Relaxed structures from a DFT study of the gas-phase reaction Si(CH3)3(N(CH3)2) + cyclo[OSiH2OSiH2OSiH2] → Si(CH3)3(OSiH2OSiH2OSiH2N(CH3)2); second reactant: a molecular model of a siloxane ring of three Si, surface modeled: silica

They can include metastable forms and fragments. Learned potentials proposed many of the starting structures.

A free molecule (5 C, 21 H, 1 N, 3 O and 4 Si atoms, singlet), relaxed in ωB97X-D3(BJ):
34
pbc="F F F"
C -2.414 -1.193 0.838
H -3.478 -1.327 1.111
H -1.92 -2.178 0.904
H -2.361 -0.867 -0.21
N -1.751 -0.23 1.697
C -1.726 -0.599 3.101
H -2.744 -0.741 3.512
H -1.23 0.183 3.698
H -1.163 -1.538 3.252
Si -1.496 1.396 1.242
H -1.74 1.498 -0.215
H -2.375 2.342 1.981
O 0.03 1.891 1.591
Si 1.432 1.324 2.196
H 2.509 2.254 1.789
H 1.335 1.245 3.674
O 1.784 -0.166 1.639
Si 1.268 -1.376 0.672
H 0.382 -2.283 1.431
H 2.483 -2.105 0.229
O 0.467 -0.812 -0.624
Si 0.839 -0.033 -2.042
C 2.114 -1.04 -2.961
H 3.042 -1.138 -2.377
H 1.739 -2.053 -3.176
H 2.368 -0.562 -3.921
C 1.524 1.653 -1.636
H 1.773 2.206 -2.556
H 2.445 1.569 -1.036
H 0.8 2.251 -1.061
C -0.736 0.089 -3.027
H -1.154 -0.912 -3.221
H -1.494 0.68 -2.492
H -0.551 0.573 -4

The reactants' complex (5 C, 21 H, 1 N, 3 O and 4 Si atoms, singlet), relaxed in ωB97X-D3(BJ):
34
pbc="F F F"
C -1.994 -0.128 1.163
H -2.087 0.473 2.081
H -1.522 -1.083 1.43
H -3.013 -0.327 0.781
N -1.162 0.585 0.189
C -1.666 1.946 -0.013
H -2.738 1.959 -0.279
H -1.535 2.534 0.912
H -1.103 2.447 -0.813
Si -0.954 -0.304 -1.347
C 0.591 0.258 -2.224
H 0.622 1.351 -2.355
H 1.502 -0.05 -1.693
H 0.61 -0.198 -3.227
C -2.431 0.064 -2.443
H -3.382 -0.156 -1.933
H -2.457 1.114 -2.775
H -2.387 -0.567 -3.346
C -0.928 -2.144 -1.036
H -0.17 -2.44 -0.3
H -0.699 -2.654 -1.987
H -1.908 -2.511 -0.694
O 3.624 -0.954 1.962
Si 2.409 -1.662 1.128
H 2.888 -2.026 -0.229
H 1.947 -2.873 1.847
O 1.155 -0.626 0.985
Si 0.944 0.99 1.284
H 1.049 1.882 0.113
H -0.058 1.321 2.317
O 2.363 1.379 2.095
Si 3.719 0.596 2.515
H 3.865 0.559 3.991
H 4.904 1.242 1.901
